Relaxed structures: R-3m CuInO2(01-12) on P63cm GdInO3(10-10)

4 cells of CuInO2(01-12) on 1 of GdInO3(10-10), with [2-1-10] along [1-210]; the film is strained by +0.9% and −4.2% in the plane and +1.3% along its normal. The learned potential PET-MAD placed the film on the substrate, for up to three pairs of terminations. DFT then relaxed up to 6 Å on each side of the interface, with the rest of the substrate held and the rest of the film rigid, and the same atoms of each slab alone.

The interface (36 Cu, 24 Gd, 60 In and 144 O atoms), relaxed in r2SCAN+rVV10:
264
Lattice="6.3234 0 0 0 12.2973 0 0 0 60.48" pbc="T T F"
O 6.111 2.388 7.838
O 1.763 4.905 7.829
O 0.217 8.538 7.837
O 4.56 11.054 7.826
O 2.151 0.878 7.979
In 1.828 2.886 7.991
O 4.176 7.028 7.978
In 4.498 9.035 7.991
Gd 6.288 0.131 8.087
Gd 0.037 6.282 8.088
O 5.348 4.986 9.527
O 0.976 11.136 9.526
In 5.19 2.866 9.631
Gd 3.17 5.736 9.599
In 1.133 9.016 9.631
Gd 3.153 11.885 9.6
O 3.13 3.252 9.673
O 3.194 9.402 9.674
O 5.151 0.749 9.871
O 1.173 6.899 9.873
O 2.019 0.765 11.321
O 4.304 6.914 11.32
O 6.301 3.185 11.439
O 0.024 9.335 11.439
In 2.086 2.851 11.482
Gd 6.323 5.702 11.514
In 4.238 8.999 11.482
Gd 0 11.851 11.514
O 2.185 4.951 11.629
O 4.139 11.099 11.63
Gd 3.162 0.023 13.273
O 5.453 0.761 13.273
O 3.162 2.46 13.273
In 5.271 2.837 13.273
O 5.093 4.933 13.273
Gd 3.162 6.172 13.273
O 0.87 6.91 13.273
O 3.162 8.609 13.273
In 1.053 8.985 13.273
O 1.23 11.082 13.273
O 2.196 4.933 14.945
O 4.127 11.082 14.945
In 2.107 2.837 15.099
O 0 3.176 15.098
Gd 0 5.714 15.098
In 4.216 8.985 15.099
O 0 9.324 15.098
Gd 0 11.863 15.098
O 2.016 0.761 15.257
O 4.307 6.91 15.257
O 5.178 0.761 16.765
O 1.146 6.91 16.765
In 5.269 2.837 16.922
O 3.162 3.176 16.924
Gd 3.162 5.714 16.924
In 1.054 8.985 16.922
O 3.162 9.324 16.924
Gd 3.162 11.863 16.924
O 5.358 4.933 17.076
O 0.966 11.082 17.076
Gd 0 0.023 18.749
O 2.291 0.761 18.749
O 0 2.46 18.749
In 2.109 2.837 18.749
O 1.931 4.933 18.749
Gd 0 6.172 18.749
O 4.032 6.91 18.749
O 0 8.609 18.749
In 4.214 8.985 18.749
O 4.392 11.082 18.749
O 5.358 4.933 20.421
O 0.966 11.082 20.421
In 5.269 2.837 20.575
O 3.162 3.176 20.574
Gd 3.162 5.714 20.574
In 1.054 8.985 20.575
O 3.162 9.324 20.574
Gd 3.162 11.863 20.574
O 5.178 0.761 20.733
O 1.146 6.91 20.733
O 2.016 0.761 22.241
O 4.307 6.91 22.241
In 2.107 2.837 22.399
O 0 3.176 22.4
Gd 0 5.714 22.4
In 4.216 8.985 22.399
O 0 9.324 22.4
Gd 0 11.863 22.4
O 2.196 4.933 22.553
O 4.127 11.082 22.553
Gd 3.151 0.05 24.212
O 5.437 0.716 24.196
In 5.204 2.809 24.167
O 5.069 4.948 24.189
Gd 3.188 6.179 24.202
O 0.892 6.861 24.208
In 1.114 8.961 24.16
O 1.266 11.092 24.206
O 3.096 2.448 24.317
O 3.216 8.584 24.297
O 0.033 3.223 25.824
O 6.302 9.314 25.844
O 2.289 4.932 25.877
O 4.059 11.065 25.87
Gd 0.076 5.651 25.97
Gd 6.279 11.786 26.004
In 4.224 9.013 26.212
In 2.111 2.894 26.297
O 1.931 0.791 26.401
O 4.404 6.918 26.352
O 5.059 0.884 27.271
O 1.238 6.994 27.356
In 5.438 2.762 27.722
In 1.004 8.912 27.717
Gd 3.05 5.855 27.794
Gd 3.317 12.005 27.8
O 3.498 3.532 27.988
O 3.002 9.619 27.995
O 6.149 10.474 28.126
O 0.589 4.059 28.167
O 4.796 5.634 29.559
O 1.81 11.802 29.672
O 1.992 5.686 29.895
O 4.554 11.823 29.853
In 0.24 4.544 30.176
In 0.019 10.757 30.192
In 3.378 4.127 30.258
Cu 4.857 7.316 30.286
In 3.211 10.236 30.255
Cu 1.791 1.179 30.389
Cu 4.77 1.207 30.475
Cu 1.751 7.366 30.508
O 1.731 2.944 30.849
O 5.059 2.979 30.785
O 1.505 9.143 30.796
O 4.889 9.077 30.804
O 3.366 4.708 32.399
O 0.182 4.767 32.36
O 3.247 10.844 32.394
O 0.075 10.921 32.375
Cu 3.296 0.309 32.934
Cu 3.308 6.46 32.949
In 4.846 9.533 32.947
Cu 0.111 0.342 32.976
In 1.754 3.405 32.96
In 4.939 3.409 32.965
Cu 0.157 6.488 32.959
In 1.657 9.569 32.967
O 3.341 2.043 33.544
O 3.256 8.195 33.543
O 0.17 2.067 33.565
O 0.109 8.211 33.561
O 1.718 3.832 35.102
O 4.88 3.832 35.102
O 1.718 9.981 35.102
O 4.88 9.981 35.102
In 0.137 2.49 35.7
In 3.299 2.49 35.7
Cu 1.718 5.563 35.703
Cu 4.88 5.563 35.703
In 0.137 8.639 35.7
In 3.299 8.639 35.7
Cu 1.718 11.712 35.703
Cu 4.88 11.712 35.703
O 1.719 1.147 36.3
O 4.881 1.147 36.3
O 1.719 7.296 36.3
O 4.881 7.296 36.3
O 0.137 2.93 37.852
O 3.299 2.93 37.852
O 0.137 9.079 37.852
O 3.299 9.079 37.852
In 1.718 1.588 38.45
In 4.88 1.588 38.45
Cu 0.137 4.661 38.453
Cu 3.299 4.661 38.453
In 1.718 7.737 38.45
In 4.88 7.737 38.45
Cu 0.137 10.81 38.453
Cu 3.299 10.81 38.453
O 0.138 0.245 39.05
O 3.3 0.245 39.05
O 0.138 6.394 39.05
O 3.3 6.394 39.05
O 1.718 2.029 40.602
O 4.88 2.029 40.602
O 1.718 8.177 40.602
O 4.88 8.177 40.602
In 0.137 0.686 41.201
In 3.299 0.686 41.201
Cu 1.718 3.759 41.204
Cu 4.88 3.759 41.204
In 0.137 6.835 41.201
In 3.299 6.835 41.201
Cu 1.718 9.908 41.204
Cu 4.88 9.908 41.204
O 1.719 5.492 41.801
O 4.881 5.492 41.801
O 1.719 11.64 41.801
O 4.881 11.64 41.801
O 0.137 1.127 43.353
O 3.299 1.127 43.353
O 0.137 7.275 43.353
O 3.299 7.275 43.353
Cu 0.137 2.857 43.954
Cu 3.299 2.857 43.954
In 1.718 5.933 43.951
In 4.88 5.933 43.951
Cu 0.137 9.006 43.954
Cu 3.299 9.006 43.954
In 1.718 12.082 43.951
In 4.88 12.082 43.951
O 0.138 4.59 44.551
O 3.3 4.59 44.551
O 0.138 10.739 44.551
O 3.3 10.739 44.551
O 1.718 0.225 46.103
O 4.88 0.225 46.103
O 1.718 6.374 46.103
O 4.88 6.374 46.103
Cu 1.718 1.956 46.704
Cu 4.88 1.956 46.704
In 0.137 5.031 46.701
In 3.299 5.031 46.701
Cu 1.718 8.104 46.704
Cu 4.88 8.104 46.704
In 0.137 11.18 46.701
In 3.299 11.18 46.701
O 1.719 3.688 47.301
O 4.881 3.688 47.301
O 1.719 9.837 47.301
O 4.881 9.837 47.301
O 0.137 5.479 48.838
O 3.299 5.479 48.838
O 0.137 11.628 48.838
O 3.299 11.628 48.838
Cu 0.139 1.076 49.359
Cu 3.301 1.076 49.359
Cu 0.139 7.225 49.359
Cu 3.301 7.225 49.359
In 1.718 4.165 49.456
In 4.88 4.165 49.456
In 1.718 10.313 49.456
In 4.88 10.313 49.456
O 0.138 2.804 49.944
O 3.3 2.804 49.944
O 0.138 8.953 49.944
O 3.3 8.953 49.944
O 1.719 4.474 51.66
O 4.881 4.474 51.66
O 1.719 10.623 51.66
O 4.881 10.623 51.66
Cu 1.72 0.119 52.112
Cu 4.882 0.119 52.112
In 0.139 3.014 52.097
In 3.301 3.014 52.097
Cu 1.72 6.268 52.112
Cu 4.882 6.268 52.112
In 0.139 9.163 52.097
In 3.301 9.163 52.097
O 1.721 1.842 52.735
O 4.883 1.842 52.735
O 1.721 7.991 52.735
O 4.883 7.991 52.735

The strained slab of R-3m CuInO2(01-12) alone (36 Cu, 36 In and 72 O atoms), relaxed in r2SCAN+rVV10:
144
Lattice="6.3234 0 0 0 12.2973 0 0 0 38.4" pbc="T T F"
O 1.738 5.668 7.674
O 4.899 5.668 7.674
O 1.737 11.817 7.674
O 4.9 11.817 7.674
Cu 1.736 1.245 8.28
Cu 4.901 1.244 8.281
In 0.157 4.496 8.306
In 3.319 4.494 8.306
Cu 1.74 7.393 8.28
Cu 4.898 7.393 8.28
In 0.157 10.643 8.305
In 3.318 10.644 8.306
O 1.737 3.033 8.73
O 4.9 3.033 8.73
O 1.738 9.182 8.73
O 4.899 9.182 8.73
O 0.157 4.691 10.452
O 3.318 4.691 10.452
O 0.156 10.839 10.451
O 3.318 10.84 10.452
In 1.737 3.331 10.945
In 4.899 3.332 10.945
In 1.737 9.481 10.945
In 4.899 9.48 10.945
Cu 0.155 0.267 11.046
Cu 3.32 0.267 11.047
Cu 0.157 6.415 11.048
Cu 3.318 6.415 11.046
O 0.156 2.015 11.554
O 3.318 2.015 11.554
O 0.157 8.164 11.554
O 3.318 8.164 11.554
O 1.737 3.801 13.1
O 4.898 3.801 13.1
O 1.737 9.95 13.1
O 4.898 9.95 13.1
In 0.156 2.459 13.698
In 3.318 2.459 13.698
Cu 1.737 5.532 13.701
Cu 4.899 5.532 13.701
In 0.156 8.607 13.698
In 3.318 8.607 13.698
Cu 1.737 11.681 13.701
Cu 4.899 11.681 13.701
O 1.738 1.116 14.298
O 4.899 1.116 14.298
O 1.738 7.264 14.298
O 4.899 7.264 14.298
O 0.156 2.899 15.85
O 3.318 2.899 15.85
O 0.156 9.048 15.85
O 3.318 9.048 15.85
In 1.737 1.557 16.448
In 4.899 1.557 16.448
In 1.737 7.706 16.448
In 4.899 7.706 16.448
Cu 0.156 4.63 16.451
Cu 3.318 4.63 16.451
Cu 0.156 10.779 16.451
Cu 3.318 10.779 16.451
O 0.157 0.214 17.048
O 3.319 0.214 17.048
O 0.157 6.362 17.048
O 3.319 6.362 17.048
O 1.737 1.998 18.6
O 4.898 1.998 18.6
O 1.737 8.146 18.6
O 4.898 8.146 18.6
In 0.156 0.655 19.198
In 3.318 0.655 19.198
Cu 1.737 3.728 19.201
Cu 4.899 3.728 19.201
In 0.156 6.804 19.198
In 3.318 6.804 19.198
Cu 1.737 9.877 19.201
Cu 4.899 9.877 19.201
O 1.738 5.461 19.798
O 4.899 5.461 19.798
O 1.738 11.609 19.798
O 4.899 11.609 19.798
O 0.156 1.096 21.35
O 3.318 1.096 21.35
O 0.156 7.244 21.35
O 3.318 7.244 21.35
In 1.737 5.902 21.949
In 4.899 5.902 21.949
In 1.737 12.05 21.949
In 4.899 12.05 21.949
Cu 0.156 2.826 21.952
Cu 3.318 2.826 21.952
Cu 0.156 8.975 21.952
Cu 3.318 8.975 21.952
O 0.157 4.559 22.549
O 3.319 4.559 22.549
O 0.157 10.707 22.549
O 3.319 10.707 22.549
O 1.737 0.194 24.101
O 4.898 0.194 24.101
O 1.737 6.343 24.101
O 4.898 6.343 24.101
Cu 1.737 1.925 24.702
Cu 4.899 1.925 24.702
In 0.156 5 24.699
In 3.318 5 24.699
Cu 1.737 8.073 24.702
Cu 4.899 8.073 24.702
In 0.156 11.149 24.699
In 3.318 11.149 24.699
O 1.738 3.657 25.299
O 4.899 3.657 25.299
O 1.738 9.806 25.299
O 4.899 9.806 25.299
O 0.156 5.448 26.836
O 3.318 5.448 26.836
O 0.156 11.597 26.836
O 3.318 11.597 26.836
Cu 0.158 1.045 27.357
Cu 3.32 1.045 27.357
Cu 0.158 7.194 27.357
Cu 3.32 7.194 27.357
In 1.737 4.133 27.453
In 4.899 4.133 27.453
In 1.737 10.282 27.453
In 4.899 10.282 27.453
O 0.157 2.773 27.942
O 3.319 2.773 27.942
O 0.157 8.922 27.942
O 3.319 8.922 27.942
O 1.738 4.443 29.658
O 4.9 4.443 29.658
O 1.738 10.592 29.658
O 4.9 10.592 29.658
Cu 1.739 0.088 30.11
Cu 4.901 0.088 30.11
In 0.158 2.983 30.095
In 3.32 2.983 30.095
Cu 1.739 6.237 30.11
Cu 4.901 6.237 30.11
In 0.158 9.132 30.095
In 3.32 9.132 30.095
O 1.74 1.811 30.732
O 4.901 1.811 30.732
O 1.74 7.96 30.732
O 4.901 7.96 30.732

The interface (36 Cu, 24 Gd, 60 In and 144 O atoms), relaxed in r2SCAN+rVV10:
264
Lattice="6.3234 0 0 0 12.2973 0 0 0 60.48" pbc="T T F"
O 1.782 0.852 7.637
O 4.547 7.002 7.635
O 6.115 3.331 7.685
O 0.212 9.483 7.684
In 1.835 2.868 7.845
In 4.491 9.017 7.844
O 2.116 4.885 7.855
Gd 6.254 5.624 7.928
O 4.208 11.033 7.852
Gd 0.071 11.775 7.928
Gd 3.176 0.007 9.455
O 5.437 0.72 9.502
O 3.141 2.428 9.53
In 5.208 2.824 9.481
Gd 3.148 6.156 9.455
O 0.888 6.868 9.501
O 3.184 8.577 9.528
In 1.116 8.974 9.48
O 5.054 4.962 9.609
O 1.271 11.111 9.609
O 2.179 4.936 11.172
O 4.145 11.085 11.173
In 2.088 2.829 11.338
O 6.307 3.152 11.295
In 4.235 8.978 11.336
O 0.017 9.302 11.295
Gd 6.32 5.719 11.373
Gd 0.004 11.868 11.373
O 2.023 0.753 11.5
O 4.301 6.902 11.499
O 5.178 0.761 12.967
O 1.146 6.91 12.967
In 5.269 2.837 13.125
O 3.162 3.176 13.126
Gd 3.162 5.714 13.126
In 1.054 8.985 13.125
O 3.162 9.324 13.126
Gd 3.162 11.863 13.126
O 5.358 4.933 13.279
O 0.966 11.082 13.279
Gd 0 0.023 14.952
O 2.291 0.761 14.952
O 0 2.46 14.952
In 2.109 2.837 14.952
O 1.931 4.933 14.952
Gd 0 6.172 14.952
O 4.032 6.91 14.952
O 0 8.609 14.952
In 4.214 8.985 14.952
O 4.392 11.082 14.952
O 5.358 4.933 16.624
O 0.966 11.082 16.624
In 5.269 2.837 16.778
O 3.162 3.176 16.777
Gd 3.162 5.714 16.777
In 1.054 8.985 16.778
O 3.162 9.324 16.777
Gd 3.162 11.863 16.777
O 5.178 0.761 16.936
O 1.146 6.91 16.936
O 2.016 0.761 18.444
O 4.307 6.91 18.444
In 2.107 2.837 18.602
O 0 3.176 18.602
Gd 0 5.714 18.602
In 4.216 8.985 18.602
O 0 9.324 18.602
Gd 0 11.863 18.602
O 2.196 4.933 18.756
O 4.127 11.082 18.756
Gd 3.162 0.023 20.428
O 5.453 0.761 20.428
O 3.162 2.46 20.428
In 5.271 2.837 20.428
O 5.093 4.933 20.428
Gd 3.162 6.172 20.428
O 0.87 6.91 20.428
O 3.162 8.609 20.428
In 1.053 8.985 20.428
O 1.23 11.082 20.428
O 2.196 4.933 22.1
O 4.127 11.082 22.1
In 2.107 2.837 22.254
O 0 3.176 22.253
Gd 0 5.714 22.253
In 4.216 8.985 22.254
O 0 9.324 22.253
Gd 0 11.863 22.253
O 2.016 0.761 22.412
O 4.307 6.91 22.412
O 5.194 0.784 23.897
O 1.13 6.932 23.896
Gd 3.143 5.716 24.037
Gd 3.181 11.865 24.037
In 5.258 2.844 24.11
O 3.139 3.177 24.093
In 1.067 8.993 24.11
O 3.185 9.325 24.093
O 5.352 4.937 24.23
O 0.972 11.086 24.23
O 1.837 4.947 25.82
O 4.488 11.095 25.82
Gd 0.051 0.026 25.912
O 2.319 0.745 25.871
In 2.05 2.822 25.924
Gd 6.273 6.175 25.911
O 4.006 6.894 25.871
In 4.275 8.97 25.925
O 6.256 2.42 25.99
O 0.069 8.568 25.991
O 5.271 4.949 27.455
Gd 3.111 5.574 27.53
O 1.055 11.097 27.454
Gd 3.215 11.723 27.53
O 3.039 3.252 27.678
O 3.287 9.401 27.678
In 5.12 2.945 27.796
In 1.206 9.094 27.796
O 4.948 0.917 28.167
O 1.38 7.066 28.167
O 3.147 5.327 29.838
O 3.183 11.476 29.838
O 0 5.26 30.138
O 0.007 11.409 30.138
In 4.798 0.505 30.305
In 1.532 6.654 30.305
Cu 3.114 3.557 30.376
Cu 3.216 9.706 30.375
Cu 0.034 3.524 30.461
Cu 6.296 9.672 30.461
In 1.601 0.299 30.598
In 4.729 6.447 30.597
O 3.14 1.802 30.92
O 3.191 7.951 30.919
O 0.085 1.794 30.953
O 6.246 7.943 30.953
O 4.739 0.171 32.554
O 1.591 6.32 32.554
O 1.613 0.146 32.715
O 4.718 6.295 32.715
In 3.186 1.525 33.13
In 3.144 7.674 33.13
In 0.001 1.479 33.154
Cu 1.595 4.591 33.162
In 0.006 7.628 33.154
Cu 4.735 10.74 33.162
Cu 4.729 4.578 33.3
Cu 1.601 10.726 33.3
O 1.584 2.846 33.722
O 4.762 2.825 33.749
O 1.568 8.974 33.749
O 4.746 8.995 33.722
O 0.003 1.068 35.292
O 3.165 1.068 35.292
O 0.003 7.217 35.292
O 3.165 7.217 35.292
In 1.584 2.41 35.891
In 4.746 2.41 35.891
Cu 0.003 5.486 35.894
Cu 3.165 5.486 35.894
In 1.584 8.559 35.891
In 4.746 8.559 35.891
Cu 0.003 11.634 35.894
Cu 3.165 11.634 35.894
O 0.004 3.753 36.491
O 3.166 3.753 36.491
O 0.004 9.902 36.491
O 3.166 9.902 36.491
O 1.584 1.97 38.043
O 4.745 1.97 38.043
O 1.584 8.118 38.043
O 4.745 8.118 38.043
Cu 1.584 0.239 38.644
Cu 4.746 0.239 38.644
In 0.003 3.312 38.641
In 3.165 3.312 38.641
Cu 1.584 6.388 38.644
Cu 4.746 6.388 38.644
In 0.003 9.461 38.641
In 3.165 9.461 38.641
O 1.585 4.655 39.241
O 4.747 4.655 39.241
O 1.585 10.804 39.241
O 4.747 10.804 39.241
O 0.003 2.872 40.793
O 3.165 2.872 40.793
O 0.003 9.02 40.793
O 3.165 9.02 40.793
Cu 0.003 1.141 41.394
Cu 3.165 1.141 41.394
In 1.584 4.214 41.391
In 4.746 4.214 41.391
Cu 0.003 7.29 41.394
Cu 3.165 7.29 41.394
In 1.584 10.363 41.391
In 4.746 10.363 41.391
O 0.004 5.557 41.991
O 3.166 5.557 41.991
O 0.004 11.706 41.991
O 3.166 11.706 41.991
O 1.584 3.774 43.543
O 4.745 3.774 43.543
O 1.584 9.922 43.543
O 4.745 9.922 43.543
Cu 1.584 2.043 44.145
Cu 4.746 2.043 44.145
In 0.003 5.116 44.142
In 3.165 5.116 44.142
Cu 1.584 8.191 44.145
Cu 4.746 8.191 44.145
In 0.003 11.265 44.142
In 3.165 11.265 44.142
O 1.585 0.31 44.742
O 4.747 0.31 44.742
O 1.585 6.459 44.742
O 4.747 6.459 44.742
O 0.003 4.675 46.294
O 3.165 4.675 46.294
O 0.003 10.824 46.294
O 3.165 10.824 46.294
Cu 0.003 2.945 46.895
Cu 3.165 2.945 46.895
In 1.584 6.018 46.892
In 4.746 6.018 46.892
Cu 0.003 9.093 46.895
Cu 3.165 9.093 46.895
In 1.584 12.166 46.892
In 4.746 12.166 46.892
O 0.004 1.212 47.492
O 3.166 1.212 47.492
O 0.004 7.361 47.492
O 3.166 7.361 47.492
O 1.584 5.569 49.029
O 4.746 5.569 49.029
O 1.584 11.718 49.029
O 4.746 11.718 49.029
Cu 1.586 3.824 49.55
Cu 4.748 3.824 49.55
Cu 1.586 9.973 49.55
Cu 4.748 9.973 49.55
In 0.004 0.736 49.646
In 3.165 0.736 49.646
In 0.004 6.884 49.646
In 3.165 6.884 49.646
O 1.585 2.096 50.135
O 4.747 2.096 50.135
O 1.585 8.245 50.135
O 4.747 8.245 50.135
O 0.004 0.426 51.851
O 3.166 0.426 51.851
O 0.004 6.575 51.851
O 3.166 6.575 51.851
In 1.586 1.886 52.288
In 4.748 1.886 52.288
Cu 0.005 4.781 52.303
Cu 3.167 4.781 52.303
In 1.586 8.034 52.288
In 4.748 8.034 52.288
Cu 0.005 10.93 52.303
Cu 3.167 10.93 52.303
O 0.006 3.058 52.925
O 3.168 3.058 52.925
O 0.006 9.207 52.925
O 3.168 9.207 52.925

The interface (36 Cu, 24 Gd, 60 In and 144 O atoms), relaxed in r2SCAN+rVV10:
264
Lattice="6.3234 0 0 0 12.2973 0 0 0 60.48" pbc="T T F"
O 5.258 4.834 7.932
O 1.067 10.982 7.932
O 2.953 3.292 8
O 3.373 9.444 7.998
O 4.979 0.798 8.189
In 5.002 2.816 8.153
Gd 3.159 5.589 8.242
O 1.348 6.947 8.187
In 1.323 8.965 8.153
Gd 3.165 11.741 8.242
O 2.02 0.693 9.672
O 4.304 6.84 9.669
In 2.037 2.797 9.789
Gd 6.32 5.708 9.774
In 4.288 8.945 9.787
Gd 0.003 11.856 9.774
O 6.298 3.138 9.852
O 0.027 9.289 9.852
O 4.165 11.084 10.05
O 2.158 4.936 10.05
O 5.447 0.756 11.649
O 3.138 2.443 11.605
O 5.098 4.943 11.624
O 0.877 6.904 11.648
O 3.187 8.591 11.603
O 1.227 11.092 11.626
Gd 3.164 0.028 11.675
In 5.244 2.835 11.654
Gd 3.159 6.177 11.675
In 1.081 8.984 11.654
O 2.196 4.933 13.283
O 4.127 11.082 13.283
In 2.107 2.837 13.437
O 0 3.176 13.436
Gd 0 5.714 13.436
In 4.216 8.985 13.437
O 0 9.324 13.436
Gd 0 11.863 13.436
O 2.016 0.761 13.595
O 4.307 6.91 13.595
O 5.178 0.761 15.103
O 1.146 6.91 15.103
In 5.269 2.837 15.261
O 3.162 3.176 15.262
Gd 3.162 5.714 15.262
In 1.054 8.985 15.261
O 3.162 9.324 15.262
Gd 3.162 11.863 15.262
O 5.358 4.933 15.415
O 0.966 11.082 15.415
Gd 0 0.023 17.087
O 2.291 0.761 17.087
O 0 2.46 17.087
In 2.109 2.837 17.087
O 1.931 4.933 17.087
Gd 0 6.172 17.087
O 4.032 6.91 17.087
O 0 8.609 17.087
In 4.214 8.985 17.087
O 4.392 11.082 17.087
O 5.358 4.933 18.76
O 0.966 11.082 18.76
In 5.269 2.837 18.913
O 3.162 3.176 18.913
Gd 3.162 5.714 18.913
In 1.054 8.985 18.913
O 3.162 9.324 18.913
Gd 3.162 11.863 18.913
O 5.178 0.761 19.072
O 1.146 6.91 19.072
O 2.016 0.761 20.579
O 4.307 6.91 20.579
In 2.107 2.837 20.737
O 0 3.176 20.738
Gd 0 5.714 20.738
In 4.216 8.985 20.737
O 0 9.324 20.738
Gd 0 11.863 20.738
O 2.196 4.933 20.891
O 4.127 11.082 20.891
Gd 3.162 0.023 22.563
O 5.453 0.761 22.563
O 3.162 2.46 22.563
In 5.271 2.837 22.563
O 5.093 4.933 22.563
Gd 3.162 6.172 22.563
O 0.87 6.91 22.563
O 3.162 8.609 22.563
In 1.053 8.985 22.563
O 1.23 11.082 22.563
O 2.169 4.942 24.22
O 4.154 11.09 24.22
In 2.074 2.846 24.364
O 6.284 3.188 24.426
Gd 6.301 5.702 24.37
In 4.249 8.994 24.364
O 0.039 9.336 24.426
Gd 0.023 11.851 24.37
O 2.026 0.771 24.546
O 4.297 6.92 24.546
O 5.241 0.748 26.03
O 1.083 6.897 26.03
O 3.164 3.207 26.14
O 3.159 9.356 26.14
Gd 3.099 5.741 26.229
Gd 3.224 11.889 26.229
In 5.23 2.828 26.279
In 1.093 8.976 26.279
O 5.295 4.947 26.388
O 1.028 11.095 26.388
Gd 0.07 0.006 27.912
In 2.073 2.968 27.937
O 1.76 4.973 27.905
Gd 6.253 6.155 27.912
In 4.25 9.117 27.937
O 4.563 11.122 27.906
O 2.396 0.865 28.037
O 0.026 2.289 27.975
O 3.927 7.014 28.037
O 6.297 8.438 27.974
O 4.093 2.978 29.328
O 2.23 9.127 29.328
In 2.976 1.282 30.079
O 1.562 2.963 30.096
In 3.346 7.43 30.079
O 4.761 9.112 30.096
In 5.942 2.346 30.188
Cu 4.362 4.547 30.197
In 0.382 8.495 30.188
Cu 1.961 10.696 30.197
Cu 1.546 4.764 30.447
Cu 4.777 10.913 30.447
O 4.886 0.459 30.508
O 1.437 6.607 30.508
O 1.421 0.043 30.726
O 4.901 6.191 30.726
O 3.137 1.924 32.231
O 3.185 8.072 32.231
O 6.255 2.028 32.324
O 0.068 8.177 32.324
In 1.528 0.644 32.801
In 4.713 0.641 32.81
Cu 3.132 3.695 32.767
In 1.609 6.79 32.81
In 4.794 6.793 32.801
Cu 3.19 9.844 32.767
Cu 0.009 3.731 32.941
Cu 6.314 9.88 32.941
O 3.182 5.429 33.391
O 0.039 5.476 33.435
O 3.141 11.578 33.391
O 6.284 11.625 33.435
O 1.58 1.092 34.957
O 4.742 1.092 34.957
O 1.58 7.241 34.957
O 4.742 7.241 34.957
Cu 1.581 2.823 35.558
Cu 4.742 2.823 35.558
In 0 5.899 35.555
In 3.162 5.899 35.555
Cu 1.581 8.972 35.558
Cu 4.742 8.972 35.558
In 0 12.047 35.555
In 3.162 12.047 35.555
O 1.581 4.555 36.155
O 4.743 4.555 36.155
O 1.581 10.704 36.155
O 4.743 10.704 36.155
O -0.001 0.191 37.707
O 3.161 0.191 37.707
O -0.001 6.339 37.707
O 3.161 6.339 37.707
Cu 0 1.921 38.308
Cu 3.162 1.921 38.308
In 1.581 4.997 38.305
In 4.742 4.997 38.305
Cu 0 8.07 38.308
Cu 3.162 8.07 38.308
In 1.581 11.145 38.305
In 4.742 11.145 38.305
O 0 3.654 38.905
O 3.162 3.654 38.905
O 0 9.802 38.905
O 3.162 9.802 38.905
O 1.58 5.437 40.457
O 4.742 5.437 40.457
O 1.58 11.586 40.457
O 4.742 11.586 40.457
Cu 1.581 1.019 41.059
Cu 4.742 1.019 41.059
In 0 4.095 41.056
In 3.162 4.095 41.056
Cu 1.581 7.168 41.059
Cu 4.742 7.168 41.059
In 0 10.243 41.056
In 3.162 10.243 41.056
O 1.581 2.752 41.655
O 4.743 2.752 41.655
O 1.581 8.9 41.655
O 4.743 8.9 41.655
O -0.001 4.535 43.208
O 3.161 4.535 43.208
O -0.001 10.684 43.208
O 3.161 10.684 43.208
Cu 0 0.117 43.809
Cu 3.162 0.117 43.809
In 1.581 3.193 43.806
In 4.742 3.193 43.806
Cu 0 6.266 43.809
Cu 3.162 6.266 43.809
In 1.581 9.342 43.806
In 4.742 9.342 43.806
O 0 1.85 44.406
O 3.162 1.85 44.406
O 0 7.998 44.406
O 3.162 7.998 44.406
O 1.58 3.634 45.958
O 4.742 3.634 45.958
O 1.58 9.782 45.958
O 4.742 9.782 45.958
In 0 2.291 46.556
In 3.162 2.291 46.556
Cu 1.581 5.364 46.559
Cu 4.742 5.364 46.559
In 0 8.44 46.556
In 3.162 8.44 46.556
Cu 1.581 11.513 46.559
Cu 4.742 11.513 46.559
O 1.581 0.948 47.156
O 4.743 0.948 47.156
O 1.581 7.097 47.156
O 4.743 7.097 47.156
O -0.001 2.739 48.693
O 3.161 2.739 48.693
O -0.001 8.888 48.693
O 3.161 8.888 48.693
Cu 0.002 4.485 49.214
Cu 3.163 4.485 49.214
Cu 0.002 10.633 49.214
Cu 3.163 10.633 49.214
In 1.581 1.425 49.311
In 4.742 1.425 49.311
In 1.581 7.573 49.311
In 4.742 7.573 49.311
O 0.001 0.064 49.799
O 3.162 0.064 49.799
O 0.001 6.213 49.799
O 3.162 6.213 49.799
O 1.582 1.734 51.515
O 4.743 1.734 51.515
O 1.582 7.883 51.515
O 4.743 7.883 51.515
In 0.002 0.275 51.952
In 3.163 0.275 51.952
Cu 1.583 3.528 51.967
Cu 4.744 3.528 51.967
In 0.002 6.423 51.952
In 3.163 6.423 51.952
Cu 1.583 9.676 51.967
Cu 4.744 9.676 51.967
O 1.583 5.251 52.59
O 4.745 5.251 52.59
O 1.583 11.4 52.59
O 4.745 11.4 52.59
